Relaxed structures: PdIn on InGaP2(001)

The contact is strained to fit the semiconductor's face, in one or more orientations, and the learned potential PET-MAD chose the terminations. DFT then relaxed each cell, with the semiconductor's middle held.

A periodic cell with two interfaces (Ga24In65P48Pd30), relaxed in r2SCAN:
167
Lattice="-8.0041 0 0 -4.002 -12.0061 0 3.201 0.8099 37.7443" pbc="T T T"
P -10.005 -8.004 0
P -6.003 -8.004 0
P -6.003 -4.002 0
P -2.001 -4.002 0
P -6.003 0 0
P -2.001 0 0
In -10.005 -10.005 1.549
In -6.003 -10.005 1.549
In -6.003 -6.003 1.549
In -2.001 -6.003 1.549
In -6.003 -2.001 1.549
In -2.001 -2.001 1.549
P -8.004 -10.005 3.098
P -4.002 -10.005 3.098
P -8.004 -6.003 3.098
P -4.002 -6.003 3.098
P -8.004 -2.001 3.098
P -4.002 -2.001 3.098
Ga -8.004 -8.004 4.406
Ga -4.002 -8.004 4.406
Ga -8.004 -4.002 4.406
Ga -4.002 -4.002 4.406
Ga -4.002 0 4.406
Ga 0 0 4.406
P -10.009 -7.997 5.716
P -6.002 -8.025 5.705
P -6 -4.008 5.703
P -2.006 -4.005 5.728
P -6.002 0.012 5.704
P -2.005 -0.012 5.72
In -5.996 -6.021 7.232
In -5.991 -1.996 7.23
In -10.022 -9.998 7.262
In -6.017 -10.018 7.271
In -2.011 -6.008 7.287
In -2.014 -2.005 7.289
P -8.026 -9.978 8.814
P -4.015 -10.042 8.821
P -7.977 -6.009 8.792
P -4.035 -6.042 8.822
P -7.973 -2.008 8.787
P -4.035 -1.987 8.827
Ga -4.048 -8.056 10.139
Ga -8.009 -7.979 10.132
Ga -7.944 -4.004 10.074
Ga -4.039 -4.021 10.098
Ga -4.051 0.04 10.127
Ga 0.011 -0.043 10.131
P -1.974 -4.001 11.278
P -2.031 -7.945 11.419
P -2.027 -0.071 11.384
P -6.039 -8.101 11.5
P -6.006 -4.009 11.494
P -6.026 0.06 11.508
In -2.184 -2.108 12.944
In -5.896 -6.068 13.038
In -2.039 -5.876 12.956
In -5.947 -10.197 13.066
In -9.923 -9.86 13.075
In -5.775 -1.965 13.061
In -3.965 -4.046 14.683
In -8.105 -11.323 14.843
In -4.105 -8.747 14.816
In -8.144 -6.503 14.936
In -0.159 -1.6 14.871
Pd -5.379 -6.404 15.681
Pd -5.454 -1.661 15.739
Pd -5.482 -11.137 15.782
Pd -9.497 -8.965 15.778
Pd -1.454 -4.058 15.98
In -2.81 -11.28 16.637
In -6.815 -8.801 16.611
In -6.777 -4.04 16.572
In -2.752 -6.465 16.7
In -2.762 -1.625 16.655
Pd -4.135 -4.025 17.461
Pd -8.136 -11.281 17.627
Pd -4.138 -8.822 17.59
Pd -8.128 -6.407 17.706
Pd -0.129 -1.612 17.66
In -5.42 -11.207 18.539
In -9.413 -8.865 18.539
In -5.39 -6.424 18.493
In -5.402 -1.672 18.532
In -1.408 -4.02 18.631
Pd -6.713 -8.794 19.42
Pd -6.649 -4.086 19.433
Pd -2.691 -11.298 19.463
Pd -2.688 -6.459 19.52
Pd -2.705 -1.57 19.479
In -8.001 -11.216 20.42
In -4.006 -8.847 20.351
In -7.998 -6.439 20.45
In -4.004 -4.023 20.369
In 0.014 -1.658 20.395
Pd -5.227 -11.244 21.338
Pd -5.281 -6.402 21.283
Pd -1.312 -8.845 21.367
Pd -1.301 -4.029 21.386
Pd -5.297 -1.622 21.352
In -6.637 -8.807 22.222
In -2.639 -6.427 22.32
In -6.63 -4.007 22.298
In -2.641 -1.613 22.255
In -2.591 -11.226 22.358
Pd -3.975 -8.829 23.075
Pd 0.028 -1.549 23.131
Pd -7.877 -11.196 23.196
Pd -7.959 -6.434 23.227
Pd -3.96 -4.006 23.192
In -5.272 -6.401 24.128
In -5.153 -11.203 24.236
In -1.323 -8.903 24.179
In -1.263 -4.021 24.163
In -5.311 -1.531 24.18
Pd -6.592 -8.894 24.985
Pd -2.56 -1.527 25.011
Pd -2.607 -6.206 25.144
Pd -6.594 -4.214 25.141
Pd -2.587 -11.218 25.526
In -3.964 -8.508 25.828
In 0.056 -1.93 25.865
In -7.882 -11.217 25.992
In -8.022 -6.71 25.983
In -4.006 -3.711 25.959
In -6.789 -9.08 27.738
In -2.769 -1.309 27.748
In -2.681 -5.444 27.783
In -6.683 -4.956 27.784
In -2.773 -9.748 27.983
In 1.241 -0.668 28.005
P -8.756 -9.161 29.379
P -4.849 -9.24 29.415
P -4.722 -5.265 29.377
P -0.721 -5.12 29.376
P -4.738 -1.233 29.388
P -0.839 -1.148 29.433
Ga -8.778 -11.195 30.698
Ga -4.808 -7.23 30.719
Ga -0.779 -7.152 30.692
Ga -4.777 -3.238 30.697
Ga -0.804 -3.158 30.726
Ga -4.891 -11.192 30.77
P -2.814 -11.195 31.998
P -6.803 -7.198 32.029
P -2.788 -7.189 32.01
P -2.798 -3.19 32.034
P 1.217 -3.197 32.012
P -6.848 -11.195 32.079
In -6.804 -9.195 33.58
In -2.802 -9.195 33.58
In -6.804 -5.193 33.58
In -2.802 -5.193 33.58
In -2.802 -1.191 33.58
In 1.2 -1.191 33.58
P -4.803 -9.195 35.129
P -0.801 -9.195 35.129
P -4.803 -5.193 35.129
P -0.801 -5.193 35.129
P -4.803 -1.191 35.129
P -0.801 -1.191 35.129
Ga -8.805 -11.196 36.437
Ga -4.803 -11.196 36.437
Ga -4.803 -7.194 36.437
Ga -0.801 -7.194 36.437
Ga -4.803 -3.192 36.437
Ga -0.801 -3.192 36.437

A periodic cell with two interfaces (Ga24In66P48Pd34), relaxed in r2SCAN:
172
Lattice="4.002 4.002 0 -12.0061 12.0061 0 -4.7554 4.9176 38.7239" pbc="T T T"
P -2.001 4.002 0
P 2.001 4.002 0
P -6.003 8.004 0
P -2.001 8.004 0
P -10.005 12.006 0
P -6.003 12.006 0
In -2.001 6.003 1.549
In 2.001 6.003 1.549
In -6.003 10.005 1.549
In -2.001 10.005 1.549
In -10.005 14.007 1.549
In -6.003 14.007 1.549
P 0 2.001 3.098
P -4.002 6.003 3.098
P 0 6.003 3.098
P -8.004 10.005 3.098
P -4.002 10.005 3.098
P -8.004 14.007 3.098
Ga 0 4.002 4.406
Ga -4.002 8.004 4.406
Ga 0 8.004 4.406
Ga -8.004 12.006 4.406
Ga -4.002 12.006 4.406
Ga -8.004 16.008 4.406
P -2.002 4.009 5.698
P 2.006 3.996 5.703
P -6 8.002 5.717
P -2.006 8.007 5.717
P -10.002 11.99 5.706
P -5.998 11.993 5.712
In 2.008 6.008 7.229
In -9.987 13.994 7.239
In -2.029 5.997 7.258
In -5.971 9.999 7.274
In -2.008 10.006 7.275
In -5.987 13.992 7.257
P -4.016 5.984 8.826
P 0.004 5.992 8.758
P -7.984 9.987 8.806
P -11.996 14.015 8.767
P -7.993 13.976 8.794
P -3.99 10.014 8.857
Ga -8.002 16.009 10.039
Ga 0.017 4.015 10.068
Ga -3.991 7.988 10.139
Ga -0.024 7.951 10.098
Ga -7.982 11.97 10.11
Ga -7.969 8.029 10.165
P -1.986 3.943 11.34
P -10.029 12.009 11.359
P -9.971 15.97 11.379
P -2.001 7.909 11.463
P -5.963 8.011 11.495
P -6 12.039 11.469
In -1.844 1.947 12.921
In -2.333 5.82 12.996
In -1.94 9.935 13.028
In -5.681 10.066 13.049
In -9.913 13.97 12.964
In -6.301 14.094 12.985
Pd -4.099 5.699 15.11
Pd -3.827 10.038 15.078
In -11.783 14.532 15.081
In 0.907 7.043 15.207
In -2.231 7.776 15.345
In -4.795 12.611 15.289
In -8.214 13.21 15.258
Pd -1.119 5.166 15.434
In -5.704 7.981 15.377
Pd -6.847 10.597 15.501
Pd -10.012 11.015 15.493
In -8.044 15.872 17.125
Pd -10.06 13.845 17.309
In -11.189 16.597 17.326
Pd -13.295 14.677 17.391
Pd -3.953 7.796 17.54
Pd -0.699 7.297 17.63
Pd -6.391 12.909 17.633
In -2.691 5.229 17.652
Pd -7.185 8.447 17.722
In -1.995 9.857 17.698
In -5.135 10.397 17.671
In -8.496 11.081 17.696
In -8.285 13.544 19.601
In -11.639 14.111 19.611
Pd -9.578 16.03 19.558
Pd -0.812 4.647 19.677
In 1.07 6.768 19.73
Pd -10.371 11.573 19.682
Pd -4.392 5.421 19.922
In -2.355 7.414 19.877
In -8.848 8.996 19.929
Pd -6.743 10.989 19.943
In -5.475 8.297 20.007
Pd -3.578 10.502 20
Pd -9.913 13.918 21.877
In -7.996 15.946 21.917
In -11.222 16.495 21.936
In -2.588 5.018 22.027
Pd -0.58 6.998 22.041
In -8.596 11.394 21.992
Pd -6.643 13.443 22.008
Pd -13.257 14.539 21.966
In -2.04 9.599 22.112
Pd -4.005 7.458 22.195
Pd -7.248 8.889 22.173
In -5.13 10.701 22.295
Pd -10.321 11.811 24.129
In -11.579 14.304 24.181
Pd -9.589 16.335 24.224
Pd -3.64 9.52 24.291
Pd -7.007 11.092 24.305
In -8.23 13.707 24.33
In -10.976 18.815 24.293
Pd -4.372 5.267 24.397
In -2.219 7.183 24.384
In -5.895 7.855 24.414
In -9.011 9.126 24.38
Pd -12.908 16.795 24.359
In -4.971 10.666 26.343
Pd -4.025 7.468 26.428
Pd -10.062 13.886 26.427
Pd -13.255 14.582 26.393
In -8.875 11.323 26.547
In -8.056 15.96 26.616
In -11.271 16.631 26.639
In -2.697 4.994 26.663
Pd -7.222 9.048 26.67
In -2.036 9.417 26.73
Pd -6.62 12.892 26.716
In -10.737 18.825 28.718
In -2.794 7.125 28.8
In -6.73 7.449 28.786
In -6.776 10.863 28.823
In -6.785 14.355 28.93
In -10.789 14.714 28.853
P -0.744 6.938 30.298
P -4.77 7.006 30.394
P -8.778 10.903 30.43
P -4.729 10.956 30.375
P -12.798 14.879 30.387
P -8.786 14.868 30.428
Ga -4.752 4.951 31.653
Ga -8.755 8.91 31.732
Ga -4.723 8.972 31.72
Ga -12.776 16.931 31.657
Ga -8.78 16.9 31.719
Ga -8.797 12.887 31.751
P -6.74 8.925 33.022
P -2.724 8.925 33.01
P -10.794 12.916 33.032
P -6.77 12.917 33.025
P -14.765 16.93 32.983
P -10.788 16.921 32.998
In -6.756 6.919 34.559
In -2.754 6.919 34.559
In -10.758 10.921 34.559
In -6.756 10.921 34.559
In -14.761 14.923 34.559
In -10.758 14.923 34.559
P -4.755 6.919 36.108
P -8.757 10.921 36.108
P -4.755 10.921 36.108
P -12.76 14.923 36.108
P -8.757 14.923 36.108
P -12.76 18.925 36.108
Ga -4.755 4.918 37.416
Ga -8.757 8.92 37.416
Ga -4.755 8.92 37.416
Ga -12.76 12.922 37.416
Ga -8.757 12.922 37.416
Ga -12.76 16.924 37.416

A periodic cell with two interfaces (Ga20In65P42Pd32), relaxed in r2SCAN:
159
Lattice="4.002 8.0041 0 -8.0041 4.002 0 -1.8254 1.058 42.1591" pbc="T T T"
P -6.003 4.002 0
P -2.001 4.002 0
P 2.001 4.002 0
P -2.001 8.004 0
P 2.001 8.004 0
In -2.001 2.001 1.549
In -6.003 6.003 1.549
In -2.001 6.003 1.549
In 2.001 6.003 1.549
In -2.001 10.005 1.549
P 0 2.001 3.098
P -4.002 6.003 3.098
P 0 6.003 3.098
P -4.002 10.005 3.098
P 0 10.005 3.098
Ga -4.002 4.002 4.406
Ga 0 4.002 4.406
Ga -4.002 8.004 4.406
Ga 0 8.004 4.406
Ga -4.002 12.006 4.406
P -6.004 4.002 5.714
P -2.002 3.998 5.716
P -6.002 8.001 5.711
P -2.001 8.008 5.71
P 1.999 7.995 5.711
In -2.013 1.988 7.261
In -6.006 6.003 7.266
In -1.996 6.007 7.256
In 2.009 5.995 7.265
In -2.011 10.006 7.265
P -0.012 1.962 8.812
P -3.996 6.047 8.801
P 0.008 5.954 8.806
P -4.004 10.031 8.838
P -0.014 9.992 8.809
Ga -0.011 3.943 10.116
Ga -4.01 4.03 10.065
Ga -4.017 8.047 10.143
Ga 0.006 7.957 10.086
Ga -3.986 12.008 10.18
P -2.033 3.991 11.407
P -5.944 4.083 11.447
P -6.045 7.944 11.443
P -1.969 7.975 11.417
P 1.967 8.011 11.45
In -2.453 5.987 12.937
In -1.548 10.023 12.879
In -2.249 2.017 13.011
In 1.773 5.965 12.957
In -5.531 6.033 13.132
P -3.858 9.958 13.975
In -1.272 2.449 15.643
In 0.624 6.406 15.568
In -0.391 9.504 15.594
In -2.368 5.45 15.717
In -6.379 7.402 15.719
In -5.38 4.459 15.802
In -3.46 8.382 15.9
In -4.314 11.522 15.905
Pd -3.327 3.405 17.328
Pd -1.308 7.479 17.331
Pd 1.555 8.462 17.31
Pd -0.36 4.473 17.402
Pd -4.338 6.408 17.533
Pd -7.383 5.474 17.563
Pd -5.436 9.486 17.574
Pd -2.338 10.393 17.596
In -1.41 2.444 19.152
In -5.328 4.419 19.202
In -2.352 5.433 19.158
In 0.581 6.493 19.162
In -6.373 7.444 19.194
In -3.353 8.432 19.21
In -0.314 9.438 19.187
In -4.386 11.451 19.201
Pd -0.388 4.447 20.85
Pd -7.383 5.443 20.855
Pd -4.354 6.444 20.895
Pd -1.37 7.451 20.936
Pd 1.632 8.424 20.945
Pd -5.421 9.46 20.873
Pd -2.325 10.424 20.905
Pd -3.324 3.436 20.975
In -5.368 4.467 22.623
In 0.622 6.4 22.644
In -6.39 7.441 22.634
In -3.4 8.453 22.61
In -0.353 9.437 22.634
In -4.35 11.438 22.614
In -1.324 2.434 22.658
In -2.366 5.444 22.652
Pd -3.373 3.416 24.339
Pd -1.373 7.461 24.337
Pd 1.63 8.388 24.32
Pd -2.363 10.435 24.308
Pd -0.373 4.462 24.432
Pd -7.357 5.409 24.4
Pd -4.364 6.495 24.377
Pd -5.348 9.451 24.389
In -5.369 4.414 26.044
In -1.389 2.392 26.06
In -2.368 5.468 26.062
In 0.638 6.475 26.128
In -6.361 7.452 26.074
In -3.317 8.495 26.103
In -0.377 9.395 26.08
In -4.371 11.411 26.107
Pd -3.412 3.407 27.659
Pd -0.357 4.431 27.684
Pd -7.378 5.396 27.715
Pd -4.333 6.506 27.701
Pd 1.592 8.394 27.915
Pd -5.318 9.429 27.862
Pd -1.354 7.527 27.962
Pd -2.332 10.383 27.961
In -1.337 2.433 29.446
In -5.427 4.521 29.369
In -2.282 5.379 29.351
In -6.416 7.448 29.545
In 0.654 6.338 29.606
In -4.371 11.447 29.553
In -3.401 8.446 29.705
In -0.3 9.453 29.674
P -3.841 4.921 31.281
In -7.772 6.568 32.134
In 0.207 7.31 32.248
In -3.851 7.299 32.305
In -3.835 11.505 32.331
In -3.79 2.608 32.381
P -1.726 2.995 33.809
P -5.869 7.101 33.819
P -1.804 7.093 33.808
P -1.839 11.027 33.84
P -5.83 11.09 33.858
Ga -1.814 5.042 35.077
Ga -5.766 5.073 35.117
Ga -5.877 9.07 35.144
Ga -1.787 1.064 35.193
Ga -1.857 9.054 35.172
P -3.788 5.06 36.428
P 0.146 5.064 36.445
P -3.864 9.056 36.45
P -7.773 5.056 36.452
P 0.175 9.07 36.451
In -3.826 3.059 37.995
In -7.828 7.061 37.995
In -3.826 7.061 37.995
In 0.176 7.061 37.995
In -3.826 11.063 37.995
P -5.827 3.059 39.544
P -1.825 3.059 39.544
P -5.827 7.061 39.544
P -1.825 7.061 39.544
P -5.827 11.063 39.544
Ga -1.825 1.058 40.851
Ga -5.827 5.06 40.851
Ga -1.825 5.06 40.851
Ga -5.827 9.062 40.851
Ga -1.825 9.062 40.851

A periodic cell with two interfaces (Ga24In66P48Pd34), relaxed in r2SCAN:
172
Lattice="8.0041 0 0 0 12.0061 0 -2.6772 -3.1082 38.8657" pbc="T T T"
P 2.001 0 0
P 6.003 0 0
P 2.001 4.002 0
P 6.003 4.002 0
P 2.001 8.004 0
P 6.003 8.004 0
In 2.001 2.001 1.549
In 6.003 2.001 1.549
In 2.001 6.003 1.549
In 6.003 6.003 1.549
In 2.001 10.005 1.549
In 6.003 10.005 1.549
P 0 2.001 3.098
P 4.002 2.001 3.098
P 0 6.003 3.098
P 4.002 6.003 3.098
P 0 10.005 3.098
P 4.002 10.005 3.098
Ga 0 0 4.406
Ga 4.002 0 4.406
Ga 0 4.002 4.406
Ga 4.002 4.002 4.406
Ga 0 8.004 4.406
Ga 4.002 8.004 4.406
P 2.005 -0.002 5.713
P 5.997 -0.009 5.709
P 2.007 3.998 5.712
P 5.997 3.99 5.717
P 2.004 7.989 5.714
P 6 8.001 5.716
In 2.018 2 7.262
In 5.979 1.981 7.265
In 2.018 5.988 7.272
In 5.993 5.995 7.26
In 2.004 9.994 7.251
In 5.996 10.004 7.267
P -0.003 1.962 8.777
P -0.001 5.97 8.789
P 4.011 5.991 8.847
P 0.006 9.994 8.794
P 3.992 9.989 8.817
P 3.997 1.988 8.855
Ga 0.034 -0.016 10.107
Ga 3.963 -0.038 10.145
Ga -0.02 3.95 10.067
Ga -0.003 7.978 10.074
Ga 4.019 8.004 10.148
Ga 4.022 3.995 10.166
P 6.011 -0.03 11.382
P 1.95 3.969 11.394
P 1.982 8.011 11.418
P 6.037 7.988 11.417
P 1.991 -0.053 11.505
P 6.052 3.964 11.488
In 1.599 5.994 12.891
In 6.43 10.022 12.927
In 6.12 1.892 13.013
In 1.884 2.016 13.028
In 6.216 6.013 13.035
In 1.669 9.913 13.094
In 0.027 7.269 15.188
Pd -0.087 10.114 15.22
In 0.053 1.21 15.282
In 2.694 5.256 15.346
In 5.212 9.106 15.316
In 2.975 -0.592 15.39
Pd 5.342 0.879 15.448
In 5.2 3.522 15.426
Pd 5.324 6.23 15.523
Pd 2.55 8.66 15.452
Pd 2.662 2.191 15.561
In 6.593 -0.731 17.373
Pd 1.287 0.123 17.516
In 1.264 3.421 17.525
Pd 1.313 6.44 17.532
Pd 6.696 8.125 17.497
Pd 6.682 2.421 17.611
In 6.755 5.262 17.602
In 3.921 7.366 17.588
In 1.222 9.36 17.673
Pd 3.972 10.236 17.722
In 3.961 1.414 17.819
Pd 3.863 4.442 17.754
Pd 5.448 0.13 19.736
In 2.727 -0.581 19.849
In 0.031 1.419 19.794
Pd 5.309 6.294 19.783
In 5.48 9.27 19.757
Pd 0.038 -1.36 19.861
In 5.335 3.398 19.912
Pd -0.037 4.203 19.892
In -0.02 7.351 19.872
Pd 2.672 8.303 19.875
Pd 2.645 2.734 19.971
In 2.56 5.495 20.004
Pd 4.245 -1.664 21.962
Pd 1.44 0.602 22.004
In 4.12 1.399 21.989
In -1.298 5.461 22.066
In 4.19 7.409 22.101
Pd -1.162 8.67 22.093
In 1.478 9.596 22.058
In -1.214 -0.458 22.172
Pd -1.27 2.437 22.211
Pd 4.008 4.404 22.23
Pd 1.32 6.854 22.24
In 1.333 3.53 22.287
Pd 3.002 8.635 24.194
In 2.781 -0.541 24.314
Pd 2.768 2.227 24.298
In 5.587 9.668 24.345
Pd 0.298 -1.773 24.449
Pd 5.356 0.669 24.408
In 0.186 1.263 24.356
Pd -0.114 4.676 24.374
In 2.545 5.769 24.438
Pd 5.236 6.135 24.371
In 5.244 3.436 24.542
In -0.231 7.456 24.503
Pd 4.111 -1.584 26.438
Pd -1.08 2.364 26.432
In 1.431 3.492 26.388
In -1.139 -0.355 26.566
In 4.599 7.693 26.569
Pd 0.948 6.326 26.702
In 1.75 9.083 26.681
In 4.057 1.243 26.801
Pd 3.694 5.029 26.834
Pd -0.908 8.936 26.847
In -1.537 5.06 26.928
In 3.341 -1.08 28.903
In 3.443 3.16 28.874
In -0.711 7.112 28.888
In -0.659 2.738 28.986
In 3.203 6.569 28.953
In -0.707 -1.633 29.114
P 1.353 -1.097 30.505
P 1.401 2.905 30.47
P 1.256 6.9 30.535
P 5.278 6.903 30.493
P 5.285 -1.114 30.566
P 5.35 2.915 30.558
Ga 1.339 0.917 31.817
Ga 1.307 4.889 31.836
Ga 5.348 4.932 31.844
Ga 1.355 8.903 31.848
Ga 5.332 0.904 31.856
Ga 5.282 8.869 31.851
P -0.659 0.899 33.142
P 3.326 0.895 33.149
P 3.325 4.897 33.139
P -0.682 8.899 33.131
P -0.672 4.895 33.162
P 3.317 8.895 33.18
In -0.676 -1.107 34.701
In 3.326 -1.107 34.701
In -0.676 2.895 34.701
In 3.326 2.895 34.701
In -0.676 6.897 34.701
In 3.326 6.897 34.701
P 1.325 -1.107 36.25
P 5.327 -1.107 36.25
P 1.325 2.895 36.25
P 5.327 2.895 36.25
P 1.325 6.897 36.25
P 5.327 6.897 36.25
Ga 1.325 0.894 37.558
Ga 5.327 0.894 37.558
Ga 1.325 4.896 37.558
Ga 5.327 4.896 37.558
Ga 1.325 8.898 37.558
Ga 5.327 8.898 37.558
